Relaxed point defects in NaAg3TiTe4 (P-43m)

Each is one defect in a periodic cell, named by the atoms that it adds and removes. Nearby atoms may have rearranged, and its site needn't be the most stable one. Unless it was free, the lattice is the bulk crystal's, which may come from another functional.

One interstitial Na atom (Ag36Na13Te48Ti12, charge +1), relaxed in r2SCAN+rVV10:
109
Lattice="6.5317 13.0635 6.5317 6.5317 6.5317 -13.0635 -6.5317 13.0635 -6.5317" pbc="T T T"
Te 1.641 21.359 -17.832
Ag 0 16.322 -16.309
Ti 3.269 16.326 -16.321
Ti 3.265 22.875 -16.321
Te 4.78 14.795 -14.793
Te 1.752 17.872 -14.812
Te 4.769 27.847 -14.796
Na 0.002 13.062 -13.058
Ag -3.262 16.318 -13.059
Ag 3.281 16.357 -13.063
Na 0.003 19.602 -13.066
Ag 3.265 22.856 -13.057
Na 6.529 26.139 -13.054
Te 4.785 11.328 -11.348
Te 1.765 14.802 -11.348
Te 8.254 14.802 -11.333
Te -1.742 17.866 -11.335
Te 4.812 17.872 -11.326
Te 1.737 21.331 -11.326
Te 8.25 21.346 -11.341
Te 4.787 24.401 -11.337
Ag 0.065 16.396 -9.864
Ti 3.268 9.78 -9.82
Ag -3.273 13.066 -9.771
Ag 3.279 13.066 -9.802
Ti -3.263 16.343 -9.807
Ti 3.281 16.339 -9.801
Ag 6.532 16.334 -9.797
Ti 9.785 16.33 -9.8
Ag 3.281 19.607 -9.805
Ag 9.773 19.604 -9.811
Ag 0.006 22.863 -9.802
Ti 3.263 22.87 -9.799
Ag 6.52 22.874 -9.807
Ag 3.263 26.124 -9.79
Ag 6.479 9.86 -9.734
Te 4.779 8.251 -8.27
Te 1.747 11.306 -8.295
Te 8.278 11.334 -8.259
Te -1.632 14.83 -8.3
Te 4.797 14.806 -8.268
Te 1.763 17.876 -8.263
Te 8.266 17.861 -8.266
Te 4.796 21.346 -8.269
Te 1.727 24.395 -8.267
Te 8.25 24.411 -8.283
Te 4.795 27.851 -8.257
Na -0.001 6.549 -6.539
Ag -3.269 9.83 -6.533
Ag 3.279 9.801 -6.531
Na -3.263 13.062 -6.535
Na 0.218 13.077 -6.523
Na 6.525 13.07 -6.533
Ag -3.262 16.308 -6.533
Ag 3.286 16.345 -6.524
Ag 9.774 16.319 -6.522
Na -0.003 19.589 -6.542
Na 6.519 19.591 -6.547
Na 12.844 19.605 -6.536
Ag 3.267 22.878 -6.54
Ag 9.771 22.874 -6.548
Te 1.765 8.25 -4.796
Te -1.625 11.297 -4.77
Te 4.804 11.332 -4.796
Te 1.758 14.833 -4.764
Te 8.251 14.793 -4.775
Te 11.31 17.831 -4.768
Te -1.747 17.852 -4.802
Te 4.809 17.877 -4.778
Te 1.756 21.324 -4.812
Te 8.262 21.323 -4.814
Te 4.781 24.402 -4.785
Ag -0.002 3.291 -3.278
Ti 3.282 9.799 -3.265
Ag -3.253 13.067 -3.292
Ag 3.285 13.069 -3.257
Ag 0.001 16.35 -3.254
Ag 3.266 19.601 -3.253
Ag 9.771 19.585 -3.263
Ag -0.059 22.785 -3.337
Ti 3.26 22.856 -3.279
Ag 6.528 22.855 -3.284
Ag 3.284 6.532 -3.246
Ag 0.062 9.728 -3.199
Ag 6.528 16.335 -3.249
Ti 9.779 16.313 -3.242
Ti 3.282 16.357 -3.24
Te 1.624 24.362 -1.766
Te 1.751 4.789 -1.73
Te 4.812 8.272 -1.733
Te 1.76 11.33 -1.724
Te -1.745 14.804 -1.747
Te 4.794 14.812 -1.716
Te 1.73 17.881 -1.723
Te 8.262 17.854 -1.711
Te 4.782 21.355 -1.734
Na -0.002 6.529 -0.003
Ag 3.27 9.78 0.002
Na 0.003 13.062 -0.014
Na 6.532 13.065 0.002
Ag 3.257 16.345 0.003
Te 4.777 11.335 1.726
Te 4.795 17.88 1.722
Te 1.746 21.353 1.732
Te 8.275 14.8 1.754
Ag 3.252 6.532 3.247
Ti 3.242 16.357 3.24
Ag 3.262 19.601 3.255
Te 4.772 14.834 4.759

One Na vacancy (Ag36Na11Te48Ti12, charge -1), relaxed in r2SCAN+rVV10:
107
Lattice="6.5317 13.0635 6.5317 6.5317 6.5317 -13.0635 -6.5317 13.0635 -6.5317" pbc="T T T"
Te 1.735 17.859 -14.804
Ag 3.267 16.337 -13.064
Na 0 19.599 -13.081
Ag 3.271 22.868 -13.078
Te 4.794 11.326 -11.327
Te 1.737 14.805 -11.326
Te -1.73 17.867 -11.335
Te 4.8 17.865 -11.326
Te 1.743 21.338 -11.328
Te 4.804 24.389 -11.329
Ti 3.262 9.804 -9.797
Ag 6.539 9.768 -9.831
Ag 3.266 13.064 -9.796
Ti -3.264 16.337 -9.802
Ag -0.001 16.337 -9.795
Ti 3.265 16.336 -9.797
Ag 6.536 16.333 -9.797
Ag 3.272 19.604 -9.791
Ag 0.007 22.872 -9.794
Ti 3.269 22.871 -9.797
Ag 6.55 22.864 -9.797
Ag 3.273 26.143 -9.807
Ag 6.53 29.427 -9.837
Te 4.791 8.275 -8.273
Te 1.728 11.335 -8.264
Te 8.253 11.311 -8.286
Te -1.742 14.807 -8.271
Te 4.793 14.807 -8.267
Te 1.736 17.867 -8.263
Te 8.273 17.86 -8.267
Te 4.794 21.347 -8.261
Te 1.745 24.406 -8.268
Te 4.813 27.886 -8.293
Te 8.29 24.374 -8.248
Ag 3.267 9.807 -6.534
Na -0.016 13.066 -6.533
Na 6.55 13.067 -6.535
Ag -3.3 16.299 -6.524
Ag 3.271 16.341 -6.524
Ag 9.837 16.364 -6.531
Na -0.004 19.598 -6.514
Na 6.54 19.599 -6.533
Ag 9.83 22.825 -6.536
Ag 3.26 22.87 -6.514
Na 6.517 26.118 -6.546
Te 11.385 17.916 -4.855
Te 1.739 8.273 -4.796
Te -1.741 11.327 -4.798
Te 4.801 11.335 -4.797
Te -4.847 14.744 -4.847
Te 1.737 14.807 -4.792
Te 8.291 14.821 -4.817
Te -1.754 17.842 -4.811
Te 4.797 17.874 -4.787
Te 8.265 21.34 -4.788
Te 1.716 21.354 -4.776
Te 4.777 24.413 -4.775
Ag 3.269 6.533 -3.266
Ti -3.265 9.799 -3.265
Ag -0.002 9.804 -3.266
Ti 3.266 9.805 -3.267
Ag -3.298 13.068 -3.298
Ag 3.272 13.072 -3.262
Ti -3.311 16.287 -3.311
Ag -0.016 16.334 -3.261
Ti 3.267 16.339 -3.263
Ag 6.551 16.335 -3.273
Ti 9.845 16.379 -3.315
Ag -3.267 19.582 -3.267
Ag 3.256 19.612 -3.26
Ag 9.832 19.594 -3.306
Ag 6.514 22.864 -3.262
Ag 0.001 22.894 -3.23
Ti 3.218 22.911 -3.221
Ag 3.229 26.127 -3.233
Te -1.757 14.785 -1.756
Te 8.29 17.88 -1.757
Te 1.738 4.795 -1.738
Te -1.735 8.269 -1.734
Te 4.797 8.276 -1.738
Te 1.736 11.334 -1.735
Te 4.802 14.814 -1.739
Te 1.734 17.857 -1.73
Te -1.743 21.331 -1.744
Te 4.77 21.354 -1.72
Te 1.679 24.449 -1.683
Na -0.007 6.521 -0.007
Ag 3.266 9.803 0.003
Na 0.001 13.085 0.001
Na 6.531 13.067 0.008
Ag 3.269 16.335 0.016
Ag 9.804 16.335 -0.018
Na -0.001 19.607 -0.001
Na 6.518 19.586 -0.015
Ag 3.225 22.897 -0.004
Te 1.734 8.263 1.732
Te 4.797 11.328 1.739
Te 8.278 14.81 1.731
Te 1.745 21.329 1.744
Te 1.76 14.785 1.755
Te 4.818 17.843 1.757
Ti 3.264 9.798 3.263
Ag 3.299 13.068 3.298
Ti 3.313 16.288 3.311
Ag 6.53 16.294 3.297
Ag 3.27 19.581 3.269
Te 4.849 14.746 4.847
